Relaxed crystal structures

CaV4O9 (P4/n), relaxed in r2SCAN+U+rVV10:
{"group": "P4/n", "origin": 2, "cell": {"a": 8.286, "c": 4.89}, "sites": [["Ca", "2c", 0.25, 0.25, 0.3316], ["V", "8g", 0.038, 0.6581, 0.1363], ["O", "2a", 0.25, 0.75, 0], ["O", "8g", -0.0028, 0.3241, 0.5408], ["O", "8g", 0.0434, 0.1435, 0.027]]}

V3BO6 (Pnma), relaxed in r2SCAN+U+rVV10:
{"group": "Pnma", "cell": {"a": 10.149, "b": 8.557, "c": 4.415}, "sites": [["V", "4c", 0.0913, 0.25, 0.033], ["V", "8d", 0.1295, 0.5694, 0.5254], ["B", "4c", 0.2786, 0.25, 0.5941], ["O", "4c", 0.2753, 0.25, 0.2715], ["O", "4c", 0.4134, 0.25, 0.731], ["O", "8d", 0.0311, 0.0825, 0.2681], ["O", "8d", 0.2126, 0.1102, 0.7376]]}

GaV3O9 (C2/c), relaxed in r2SCAN+U+rVV10:
{"group": "C2/c", "cell": {"a": 13.796, "b": 6.925, "c": 9.843, "beta": 125.87}, "sites": [["Ga", "4c", 0.25, 0.25, 0], ["V", "4e", 0, 0.4845, 0.25], ["V", "8f", 0.1239, 0.1044, 0.1834], ["O", "4a", 0, 0, 0], ["O", "8f", 0.0755, 0.3344, 0.1975], ["O", "8f", 0.0995, 0.3788, 0.912], ["O", "8f", 0.1636, 0.0297, 0.8479], ["O", "8f", 0.2379, 0.1288, 0.1703]]}

GaV3O9 (Cc), relaxed in r2SCAN+U+rVV10:
{"group": "Cc", "cell": {"a": 13.824, "b": 20.479, "c": 9.835, "beta": 126.37}, "sites": [["Ga", "4a", 0.2479, 0.0831, -0.0042], ["Ga", "4a", 0.25, 0.4147, 0], ["Ga", "4a", 0.2746, 0.7513, 0.0293], ["V", "4a", 0.0222, 0.1586, 0.275], ["V", "4a", -0.001, 0.4959, 0.2503], ["V", "4a", 0.0029, 0.8273, 0.2493], ["V", "4a", 0.109, 0.0297, 0.1591], ["V", "4a", 0.1403, 0.3677, 0.2071], ["V", "4a", 0.1435, 0.7063, 0.2053], ["V", "4a", 0.8635, 0.0366, 0.2996], ["V", "4a", 0.8988, 0.3694, 0.3462], ["V", "4a", 0.8904, 0.6973, 0.3338], ["O", "4a", -0.0332, 0.0152, 0.9663], ["O", "4a", 1.0238, 0.3256, 0.0276], ["O", "4a", 0.0309, 0.6592, 0.0349], ["O", "4a", 0.0985, 0.1078, 0.2239], ["O", "4a", 0.0813, 0.443, 0.2147], ["O", "4a", 0.072, 0.7819, 0.1773], ["O", "4a", 0.9454, 0.1078, 0.3259], ["O", "4a", 0.9367, 0.4498, 0.3314], ["O", "4a", 0.9188, 0.773, 0.2776], ["O", "4a", 0.1131, 0.1385, 0.9303], ["O", "4a", 0.0866, 0.4458, 0.8867], ["O", "4a", 0.1235, 0.7958, 0.9382], ["O", "4a", 0.9132, 0.1158, 0.6094], ["O", "4a", 0.8843, 0.4725, 0.5696], ["O", "4a", 0.9231, 0.7945, 0.6128], ["O", "4a", 0.1398, 0.0255, 0.8026], ["O", "4a", 0.1859, 0.3293, 0.8843], ["O", "4a", 0.1883, 0.6761, 0.8776], ["O", "4a", 0.8107, 0.0001, 0.6175], ["O", "4a", 0.8519, 0.358, 0.6871], ["O", "4a", 0.8671, 0.675, 0.6834], ["O", "4a", 0.2157, 0.0297, 0.131], ["O", "4a", 0.2507, 0.3825, 0.1895], ["O", "4a", 0.2618, 0.7141, 0.201], ["O", "4a", 0.751, 0.0549, 0.3111], ["O", "4a", 0.7845, 0.368, 0.3595], ["O", "4a", 0.7812, 0.7076, 0.3551]]}

Ni2V4O9 (C2/c), relaxed in r2SCAN+U+rVV10:
{"group": "C2/c", "cell": {"a": 8.725, "b": 4.938, "c": 13.736, "beta": 90.35}, "sites": [["Ni", "8f", 0.1677, 0.0012, 0.4827], ["V", "8f", 0.0046, 0.4927, 0.3541], ["V", "8f", 0.1717, 0.0174, 0.6822], ["O", "4e", 0, 0.7743, 0.25], ["O", "8f", 0.0146, 0.1667, 0.0903], ["O", "8f", 0.1542, 0.3342, 0.2501], ["O", "8f", 0.157, 0.3103, 0.5851], ["O", "8f", 0.1723, 0.3512, 0.913]]}

Mg2Ga2Ti2O9 (P-3c1), no spin, relaxed in r2SCAN+U+rVV10:
{"group": "P-3c1", "cell": {"a": 5.019, "c": 13.762}, "sites": [["Mg", "4d", "1/3", "2/3", 0.0206], ["Ga", "4d", "1/3", "2/3", 0.3134], ["Ti", "4c", 0, 0, 0.142], ["O", "6f", 0.3061, 0, 0.25], ["O", "12g", 0.0367, 0.3526, 0.9126]]}
